Relaxed structures: CdGa4Sb4Se

In CdGa4Sb4Se, one Se atom in 4 was replaced by As, I or Bi. All runs used one cell of 40 atoms, in which the atoms and the lattice relaxed.

CdGa4Sb4Se (Cm), relaxed in r2SCAN+D3(BJ)-ATM (our DFT code):
{"group": "Cm", "cell": {"a": 7.482, "b": 4.317, "c": 17.816, "beta": 98.03}, "sites": [["Cd", "2a", 0.4998, 0.5, 0], ["Ga", "2a", 0.0981, 0.5, 0.7938], ["Ga", "2a", 0.1982, 0, 0.5944], ["Ga", "2a", 0.2983, 0.5, 0.3947], ["Ga", "2a", 0.3988, 0, 0.196], ["Sb", "2a", 0.0479, 0.5, 0.6437], ["Sb", "2a", 0.1481, 0, 0.4442], ["Sb", "2a", 0.2482, 0.5, 0.2445], ["Sb", "2a", 0.4478, 0.5, 0.8434], ["Se", "2a", 0.3523, 0, 0.0579]]}

As substituting for Se in CdGa4Sb4Se (Cm), 1 in 4, relaxed in r2SCAN (our DFT code):
40
Lattice="-4.3587 -7.5008 -0.0087 8.6753 0.0244 0.0087 -4.3268 -2.4981 17.7147" pbc="T T T"
Sb -4.357 -7.5 2.736
Sb -0.018 -7.469 2.738
Sb -2.161 -3.758 2.738
Sb 2.146 -3.746 2.74
Ga 4.336 -4.964 3.639
Ga 2.186 -1.239 3.639
Ga 6.508 -1.227 3.644
Ga 0 -4.984 3.677
Sb -0.01 -4.99 6.329
Sb 4.327 -4.98 6.301
Sb 2.167 -1.239 6.301
Sb 6.51 -1.226 6.306
Ga -2.181 -6.244 7.2
Ga 2.167 -6.231 7.205
Ga 0.004 -2.484 7.205
Ga 4.341 -2.478 7.188
Sb 4.34 -2.479 9.841
Sb -2.18 -6.243 9.854
Sb 2.163 -6.231 9.859
Sb 0.002 -2.488 9.859
Ga -0.007 -7.487 10.744
Ga -2.171 -3.739 10.744
Ga 2.179 -3.726 10.747
Ga -4.344 -7.492 10.757
Sb -4.348 -7.495 13.408
Sb -0.012 -7.466 13.388
Sb -2.156 -3.754 13.388
Sb 2.154 -3.741 13.391
Ga -6.525 -8.752 14.259
Ga -2.163 -8.74 14.262
Ga -4.334 -4.979 14.262
Ga 0.007 -4.981 14.35
Se -6.512 -8.744 16.69
Se -2.196 -8.733 16.694
Se -4.345 -5.011 16.694
As -0.01 -4.99 16.726
Cd -2.097 -6.195 17.642
Cd 2.088 -6.178 17.651
Cd 0.01 -2.579 17.651
Cd 4.345 -2.476 17.668

As substituting for Se in CdGa4Sb4Se (Cm), 1 in 4, relaxed in PBEsol (our DFT code):
40
Lattice="-4.3449 -7.4706 -0.0091 8.6422 0.0275 0.0091 -4.3105 -2.4886 17.6046" pbc="T T T"
Sb -4.344 -7.47 2.707
Sb -0.022 -7.436 2.706
Sb -2.153 -3.745 2.706
Sb 2.134 -3.73 2.709
Ga -0.002 -4.963 3.647
Ga 4.317 -4.941 3.602
Ga 2.177 -1.234 3.602
Ga 6.481 -1.22 3.608
Sb -0.012 -4.969 6.287
Sb 4.308 -4.958 6.252
Sb 2.157 -1.233 6.252
Sb 6.484 -1.219 6.257
Ga 4.324 -2.465 7.136
Ga -2.176 -6.218 7.151
Ga 2.158 -6.204 7.156
Ga 0.003 -2.472 7.156
Sb -2.175 -6.218 9.794
Sb 2.153 -6.204 9.799
Sb 0.001 -2.477 9.799
Sb 4.322 -2.467 9.777
Ga -4.329 -7.461 10.696
Ga -0.008 -7.456 10.678
Ga -2.164 -3.722 10.678
Ga 2.171 -3.709 10.682
Sb -4.334 -7.464 13.337
Sb -0.014 -7.432 13.312
Sb -2.146 -3.739 13.312
Sb 2.144 -3.724 13.316
Ga -6.504 -8.717 14.179
Ga -2.155 -8.704 14.182
Ga -4.319 -4.957 14.182
Ga 0.005 -4.959 14.271
Se -6.49 -8.709 16.611
Se -2.19 -8.696 16.616
Se -4.329 -4.992 16.616
As -0.01 -4.968 16.648
Cd -2.097 -6.173 17.526
Cd 2.087 -6.155 17.534
Cd 0.011 -2.558 17.534
Cd 4.329 -2.463 17.553

As substituting for Se in CdGa4Sb4Se (Cm), 1 in 4, relaxed in optPBE-vdW (VASP):
40
Lattice="-4.4581 -7.6347 -0.0153 8.8409 0.0435 0.0153 -4.4017 -2.5413 18.0435" pbc="T T T"
Sb -4.455 -7.633 2.774
Sb -0.033 -7.589 2.777
Sb -2.206 -3.826 2.777
Sb 2.179 -3.803 2.78
Ga 0 -5.061 3.747
Ga 4.417 -5.03 3.702
Ga 2.235 -1.251 3.702
Ga 6.636 -1.229 3.712
Sb -0.018 -5.071 6.444
Sb 4.401 -5.053 6.412
Sb 2.208 -1.253 6.412
Sb 6.634 -1.23 6.421
Ga -2.23 -6.348 7.331
Ga 2.204 -6.326 7.34
Ga 0.006 -2.52 7.34
Ga 4.427 -2.505 7.322
Sb -2.23 -6.348 10.034
Sb 2.198 -6.327 10.043
Sb 0.003 -2.525 10.043
Sb 4.424 -2.507 10.024
Ga -0.012 -7.605 10.945
Ga -2.209 -3.799 10.945
Ga -4.432 -7.62 10.959
Ga 2.224 -3.777 10.951
Sb -0.022 -7.584 13.638
Sb -2.196 -3.818 13.638
Sb 2.194 -3.794 13.644
Sb -4.44 -7.624 13.659
Ga -6.657 -8.904 14.525
Ga -2.209 -8.884 14.53
Ga -4.415 -5.062 14.53
Ga 0.01 -5.055 14.629
Se -6.65 -8.9 17.003
Se -2.25 -8.88 17.011
Se -4.432 -5.1 17.011
As -0.017 -5.07 17.05
Cd -2.145 -6.299 17.967
Cd 2.128 -6.27 17.982
Cd 0.017 -2.613 17.982
Cd 4.432 -2.502 18.006

As substituting for Se in CdGa4Sb4Se (Cm), 1 in 4, relaxed in HSE06 (our DFT code):
40
Lattice="-4.3304 -7.4984 0.0008 8.6591 0.001 -0.0008 -4.3316 -2.5008 17.814" pbc="T T T"
Sb -0.001 -7.48 2.75
Sb -2.15 -3.758 2.75
Sb 2.148 -3.758 2.749
Sb -4.331 -7.499 2.753
Ga 0 -4.998 3.705
Ga 4.329 -4.989 3.662
Ga 2.173 -1.253 3.662
Ga 6.487 -1.253 3.662
Sb 4.328 -5.001 6.328
Sb 2.161 -1.249 6.328
Sb 6.495 -1.248 6.328
Sb -0.002 -4.999 6.36
Ga 4.329 -2.499 7.233
Ga -2.171 -6.252 7.253
Ga 2.169 -6.251 7.252
Ga -0.001 -2.493 7.252
Sb -2.17 -6.251 9.91
Sb 2.165 -6.25 9.91
Sb -0.002 -2.497 9.91
Sb 4.328 -2.5 9.888
Ga -4.331 -7.499 10.829
Ga -0.002 -7.505 10.812
Ga -2.172 -3.746 10.812
Ga 2.169 -3.746 10.811
Sb -4.332 -7.499 13.484
Sb -0.003 -7.482 13.459
Sb -2.152 -3.759 13.459
Sb 2.148 -3.758 13.458
Ga -6.509 -8.756 14.347
Ga -2.154 -8.756 14.346
Ga -4.331 -4.985 14.346
Ga -0.001 -4.999 14.436
Se -6.488 -8.744 16.782
Se -2.176 -8.744 16.782
Se -4.332 -5.01 16.782
As -0.002 -5 16.818
Cd -2.094 -6.207 17.742
Cd 2.09 -6.207 17.743
Cd -0.002 -2.584 17.743
Cd 4.328 -2.5 17.754

I substituting for Se in CdGa4Sb4Se (Cm), 1 in 4, relaxed in r2SCAN (our DFT code):
40
Lattice="-4.3513 -7.5836 -0.01 8.7432 -0.0235 0.01 -4.3444 -2.5082 17.8121" pbc="T T T"
Cd 8.728 -0.032 0.042
Cd 0.007 -7.31 0.133
Cd 1.928 -3.958 0.138
Cd -1.935 -3.946 0.133
Sb -4.338 -7.576 2.795
Sb 0.032 -7.572 2.877
Sb -2.149 -3.793 2.877
Sb 2.199 -3.802 2.879
Ga 4.391 -5.091 3.705
Ga 2.179 -1.259 3.705
Ga 6.582 -1.271 3.707
Ga 0.023 -5.058 3.784
Sb 0.025 -5.057 6.427
Sb 4.397 -5.075 6.367
Sb 2.196 -1.262 6.367
Sb 6.576 -1.275 6.371
Ga -2.171 -6.325 7.227
Ga 2.216 -6.337 7.23
Ga 0.012 -2.52 7.23
Ga 4.383 -2.541 7.186
Sb -2.157 -6.317 9.898
Sb 2.219 -6.331 9.901
Sb 0.019 -2.52 9.901
Sb 4.391 -2.536 9.853
Ga -4.345 -7.58 10.741
Ga 0.026 -7.608 10.722
Ga -2.184 -3.78 10.722
Ga 2.213 -3.794 10.725
Sb -4.328 -7.57 13.419
Sb 0.044 -7.632 13.407
Sb -2.196 -3.752 13.407
Sb 2.264 -3.764 13.409
Ga 0.03 -5.054 13.954
Ga -6.5 -8.824 14.267
Ga -2.165 -8.836 14.272
Ga -4.343 -5.064 14.272
Se -6.537 -8.845 16.746
Se -2.127 -8.856 16.751
I 0.034 -5.052 16.802
Se -4.341 -5.021 16.751

I substituting for Se in CdGa4Sb4Se (Cm), 1 in 4, relaxed in PBEsol (our DFT code):
40
Lattice="-4.3367 -7.5555 -0.0111 8.7116 -0.0221 0.0111 -4.3267 -2.498 17.6843" pbc="T T T"
Cd 8.696 -0.031 0.036
Cd 0.006 -7.293 0.118
Cd -1.939 -3.926 0.118
Cd 1.928 -3.939 0.124
Sb -4.323 -7.548 2.765
Sb 0.031 -7.544 2.846
Sb -2.142 -3.778 2.846
Sb 2.192 -3.786 2.848
Ga 4.374 -5.07 3.665
Ga 0.023 -5.039 3.74
Ga 2.171 -1.254 3.665
Ga 6.558 -1.265 3.668
Sb 4.38 -5.054 6.317
Sb 2.188 -1.257 6.317
Sb 6.552 -1.269 6.321
Sb 0.025 -5.038 6.375
Ga 4.367 -2.531 7.129
Ga -2.163 -6.301 7.169
Ga 2.207 -6.313 7.172
Ga 0.012 -2.51 7.172
Sb -2.148 -6.292 9.828
Sb 2.211 -6.305 9.832
Sb 0.02 -2.51 9.832
Sb 4.376 -2.525 9.785
Ga 0.026 -7.578 10.649
Ga -2.175 -3.766 10.649
Ga -4.328 -7.551 10.663
Ga 2.205 -3.779 10.652
Sb 0.046 -7.603 13.32
Sb -4.311 -7.54 13.327
Sb -2.186 -3.737 13.32
Sb 2.26 -3.747 13.323
Ga 0.033 -5.032 13.876
Ga -6.473 -8.789 14.175
Ga -2.157 -8.8 14.18
Ga -4.325 -5.045 14.18
Se -6.515 -8.813 16.647
Se -2.116 -8.824 16.653
Se -4.325 -4.998 16.653
I 0.034 -5.032 16.699

I substituting for Se in CdGa4Sb4Se (Cm), 1 in 4, relaxed in optPBE-vdW (VASP):
40
Lattice="-4.4302 -7.7183 -0.012 8.8994 -0.0225 0.012 -4.4186 -2.5511 18.0822" pbc="T T T"
Cd 0.004 -7.445 0.14
Cd -1.977 -4.015 0.14
Cd 1.967 -4.025 0.144
Cd 8.881 -0.033 0.052
Sb -4.415 -7.71 2.837
Sb 0.033 -7.705 2.923
Sb -2.187 -3.86 2.923
Sb 2.24 -3.868 2.924
Ga 4.469 -5.18 3.756
Ga 0.025 -5.146 3.835
Ga 2.218 -1.281 3.756
Ga 6.701 -1.292 3.758
Sb 4.477 -5.163 6.463
Sb 0.027 -5.145 6.523
Sb 2.237 -1.283 6.463
Sb 6.695 -1.295 6.467
Ga -2.208 -6.435 7.327
Ga 2.256 -6.448 7.332
Ga 0.013 -2.563 7.332
Ga 4.462 -2.584 7.288
Sb -2.192 -6.426 10.043
Sb 2.261 -6.44 10.048
Sb 0.022 -2.563 10.048
Sb 4.472 -2.579 10
Ga -4.419 -7.712 10.896
Ga 0.029 -7.742 10.884
Ga 2.256 -3.858 10.887
Ga -2.221 -3.845 10.884
Sb 0.045 -7.769 13.615
Sb -4.404 -7.703 13.621
Sb -2.237 -3.817 13.615
Sb 2.307 -3.828 13.617
Ga 0.031 -5.143 14.163
Ga -6.612 -8.978 14.485
Ga -2.207 -8.991 14.491
Ga -4.421 -5.157 14.491
Se -6.653 -9.001 17.01
Se -2.163 -9.012 17.015
Se -4.417 -5.109 17.015
I 0.038 -5.138 17.061

I substituting for Se in CdGa4Sb4Se (Cm), 1 in 4, relaxed in HSE06 (our DFT code):
40
Lattice="-4.3716 -7.571 0.0005 8.7425 0.0004 -0.0005 -4.3724 -2.5244 17.9288" pbc="T T T"
Cd -4.373 -7.572 0.036
Cd -0.002 -7.289 0.143
Cd -1.942 -3.928 0.143
Cd 1.94 -3.927 0.144
Sb -4.371 -7.571 2.814
Sb 0 -7.556 2.892
Sb -2.173 -3.793 2.892
Sb 2.174 -3.792 2.892
Ga 4.372 -5.067 3.723
Ga 2.169 -1.251 3.723
Ga 6.574 -1.252 3.722
Ga 0.001 -5.047 3.803
Sb 4.37 -5.055 6.395
Sb 2.178 -1.258 6.395
Sb 6.562 -1.258 6.394
Sb -0.001 -5.048 6.456
Ga 4.37 -2.524 7.231
Ga -2.194 -6.314 7.283
Ga 2.192 -6.314 7.282
Ga -0.001 -2.515 7.282
Sb 4.371 -2.523 9.903
Sb -2.188 -6.311 9.963
Sb 2.188 -6.31 9.962
Sb 0 -2.521 9.962
Ga -4.372 -7.571 10.827
Ga 0 -7.589 10.8
Ga -2.201 -3.776 10.8
Ga 2.201 -3.776 10.8
Sb -4.372 -7.571 13.51
Sb -0.001 -7.629 13.486
Sb -2.237 -3.757 13.486
Sb 2.236 -3.756 13.485
Ga 0 -5.047 14.048
Ga -6.539 -8.822 14.381
Ga -2.205 -8.822 14.381
Ga -4.372 -5.069 14.381
Se -6.575 -8.843 16.87
Se -2.173 -8.843 16.87
Se -4.374 -5.031 16.87
I -0.003 -5.049 16.907

Bi substituting for Se in CdGa4Sb4Se (Cm), 1 in 4, relaxed in r2SCAN (our DFT code):
40
Lattice="-4.3739 -7.5308 -0.0046 8.7088 0.0225 0.0046 -4.3515 -2.5124 17.8264" pbc="T T T"
Cd -0.006 -7.396 0.043
Cd -2.074 -3.815 0.043
Cd 2.06 -3.816 0.036
Sb -4.379 -7.534 2.76
Sb -0.025 -7.479 2.833
Sb -2.154 -3.791 2.833
Sb 2.125 -3.779 2.831
Ga 4.34 -5.004 3.665
Ga 2.171 -1.247 3.665
Ga 6.531 -1.235 3.67
Ga -0.007 -5.009 3.808
Sb 4.343 -5.01 6.336
Sb 2.167 -1.242 6.336
Sb 6.539 -1.23 6.34
Sb -0.011 -5.012 6.443
Ga 4.355 -2.491 7.186
Ga -2.203 -6.277 7.254
Ga 2.184 -6.266 7.256
Ga 0.001 -2.484 7.256
Sb 4.352 -2.493 9.84
Sb -2.197 -6.274 9.912
Sb 2.173 -6.263 9.915
Sb -0.003 -2.495 9.915
Ga -4.365 -7.526 10.816
Ga -0.011 -7.536 10.764
Ga -2.197 -3.75 10.764
Ga 2.195 -3.738 10.762
Sb -0.014 -7.519 13.414
Sb -2.184 -3.761 13.414
Sb 2.176 -3.749 13.412
Sb -4.365 -7.526 13.476
Ga -6.55 -8.787 14.309
Ga -2.18 -8.779 14.311
Ga -4.358 -5.006 14.311
Ga 0.003 -5.004 14.284
Se -6.556 -8.791 16.757
Se -2.181 -8.784 16.758
Se -4.363 -5.005 16.758
Bi -0.018 -5.016 16.915
Cd 4.357 -2.49 17.8

Bi substituting for Se in CdGa4Sb4Se (Cm), 1 in 4, relaxed in PBEsol (our DFT code):
40
Lattice="-4.3613 -7.5012 -0.006 8.6768 0.0264 0.006 -4.3337 -2.5021 17.7105" pbc="T T T"
Cd -0.011 -7.358 0.031
Cd -2.062 -3.806 0.031
Cd 2.044 -3.803 0.026
Sb -4.367 -7.504 2.729
Sb -0.028 -7.442 2.799
Sb -2.143 -3.778 2.799
Sb 2.114 -3.763 2.799
Ga 4.325 -4.979 3.625
Ga 2.166 -1.24 3.625
Ga 6.505 -1.227 3.631
Ga -0.006 -4.987 3.783
Sb 4.326 -4.987 6.284
Sb 2.16 -1.235 6.284
Sb 6.516 -1.221 6.288
Sb -0.012 -4.99 6.406
Ga 4.34 -2.478 7.128
Ga -2.199 -6.253 7.204
Ga 2.179 -6.239 7.206
Ga 0.002 -2.468 7.206
Sb 4.336 -2.48 9.77
Sb -2.191 -6.248 9.851
Sb 2.165 -6.236 9.854
Sb -0.002 -2.482 9.854
Ga -0.012 -7.506 10.694
Ga -2.191 -3.732 10.694
Ga 2.189 -3.719 10.693
Ga -4.35 -7.495 10.753
Sb -0.016 -7.486 13.334
Sb -2.175 -3.746 13.334
Sb 2.166 -3.733 13.333
Sb -4.351 -7.495 13.401
Ga -6.529 -8.753 14.225
Ga -2.172 -8.743 14.228
Ga -4.342 -4.984 14.228
Ga 0.002 -4.982 14.204
Se -6.538 -8.758 16.672
Se -2.174 -8.748 16.674
Se -4.347 -4.984 16.674
Bi -0.018 -4.994 16.83
Cd 4.342 -2.476 17.682

Bi substituting for Se in CdGa4Sb4Se (Cm), 1 in 4, relaxed in optPBE-vdW (VASP):
40
Lattice="-4.4692 -7.6692 -0.0074 8.8763 0.0359 0.0074 -4.4334 -2.5596 18.1494" pbc="T T T"
Cd -0.013 -7.522 0.045
Cd -2.114 -3.884 0.045
Cd 2.086 -3.884 0.036
Sb -4.478 -7.674 2.805
Sb -0.039 -7.608 2.878
Sb -2.201 -3.864 2.878
Sb 2.157 -3.843 2.874
Ga 4.418 -5.083 3.728
Ga 2.214 -1.265 3.728
Ga 6.654 -1.247 3.735
Ga -0.01 -5.094 3.88
Sb 4.419 -5.091 6.445
Sb 2.207 -1.261 6.445
Sb 6.662 -1.242 6.45
Sb -0.019 -5.1 6.561
Ga 4.439 -2.526 7.317
Ga -2.252 -6.389 7.386
Ga 2.223 -6.371 7.389
Ga 0.001 -2.523 7.389
Sb 4.435 -2.528 10.018
Sb -2.247 -6.386 10.091
Sb 2.209 -6.369 10.095
Sb -0.004 -2.535 10.095
Ga -4.455 -7.661 11.014
Ga -0.017 -7.665 10.958
Ga -2.239 -3.815 10.958
Ga 2.237 -3.798 10.956
Sb -4.456 -7.662 13.722
Sb -0.021 -7.646 13.658
Sb -2.225 -3.829 13.658
Sb 2.217 -3.809 13.655
Ga -6.682 -8.947 14.566
Ga -2.226 -8.932 14.567
Ga -4.442 -5.095 14.567
Ga 0.006 -5.085 14.555
Se -6.695 -8.954 17.065
Se -2.232 -8.942 17.066
Se -4.453 -5.095 17.066
Bi -0.029 -5.106 17.23
Cd 4.442 -2.524 18.135

Bi substituting for Se in CdGa4Sb4Se (Cm), 1 in 4, relaxed in r2SCAN+D3(BJ)-ATM (our DFT code):
40
Lattice="-4.3461 -7.4973 -0.0025 8.6659 0.0152 0.0025 -4.3322 -2.5012 17.7536" pbc="T T T"
Cd -0.006 -7.365 0.044
Cd -2.061 -3.805 0.044
Cd 2.048 -3.805 0.042
Sb -4.35 -7.499 2.749
Sb -0.017 -7.448 2.822
Sb -2.139 -3.773 2.822
Sb 2.119 -3.765 2.822
Ga 4.324 -4.988 3.649
Ga 2.162 -1.243 3.649
Ga 6.5 -1.235 3.652
Ga -0.005 -4.991 3.796
Sb 4.325 -4.995 6.308
Sb 2.157 -1.239 6.308
Sb 6.507 -1.231 6.31
Sb -0.008 -4.993 6.421
Ga -2.19 -6.253 7.227
Ga 2.177 -6.245 7.227
Ga 0 -2.474 7.227
Ga 4.333 -2.486 7.153
Sb 4.331 -2.488 9.796
Sb -2.183 -6.248 9.874
Sb 2.166 -6.241 9.874
Sb -0.002 -2.485 9.874
Ga -0.008 -7.509 10.718
Ga -2.187 -3.734 10.718
Ga 2.184 -3.727 10.717
Ga -4.341 -7.494 10.774
Sb -4.341 -7.495 13.422
Sb -0.01 -7.491 13.358
Sb -2.173 -3.745 13.358
Sb 2.167 -3.737 13.357
Ga 0.001 -4.987 14.222
Ga -6.516 -8.75 14.252
Ga -2.166 -8.744 14.252
Ga -4.336 -4.986 14.252
Se -6.522 -8.754 16.691
Se -2.167 -8.749 16.691
Se -4.341 -4.984 16.691
Bi -0.015 -4.997 16.845
Cd 4.333 -2.486 17.726

Bi substituting for Se in CdGa4Sb4Se (Cm), 1 in 4, relaxed in HSE06 (our DFT code):
40
Lattice="-4.3458 -7.5251 0.0005 8.6899 0.001 -0.0005 -4.3463 -2.5093 17.9316" pbc="T T T"
Cd 0 -7.399 0.05
Cd -2.064 -3.824 0.05
Cd 2.064 -3.824 0.047
Sb -4.348 -7.526 2.778
Sb -0.003 -7.484 2.845
Sb -2.139 -3.785 2.845
Sb 2.134 -3.784 2.843
Ga 4.343 -5.02 3.695
Ga 2.168 -1.253 3.695
Ga 6.519 -1.252 3.695
Ga -0.001 -5.017 3.831
Sb 4.343 -5.025 6.37
Sb 2.164 -1.25 6.37
Sb 6.524 -1.249 6.37
Sb -0.002 -5.017 6.472
Ga 4.344 -2.508 7.236
Ga -2.19 -6.28 7.304
Ga 2.187 -6.28 7.303
Ga -0.001 -2.49 7.303
Sb 4.345 -2.508 9.893
Sb -2.181 -6.275 9.968
Sb 2.179 -6.275 9.968
Sb -0.001 -2.5 9.968
Ga -0.001 -7.547 10.831
Ga -2.192 -3.751 10.831
Ga 2.192 -3.751 10.83
Ga -4.346 -7.525 10.882
Sb -0.001 -7.533 13.487
Sb -2.18 -3.759 13.487
Sb 2.178 -3.759 13.486
Sb -4.345 -7.525 13.55
Ga -6.524 -8.783 14.404
Ga -2.166 -8.783 14.403
Ga -4.346 -5.009 14.403
Ga 0 -5.016 14.364
Se -6.53 -8.786 16.857
Se -2.163 -8.787 16.856
Se -4.347 -5.004 16.856
Bi -0.002 -5.017 16.989
Cd 4.344 -2.508 17.905
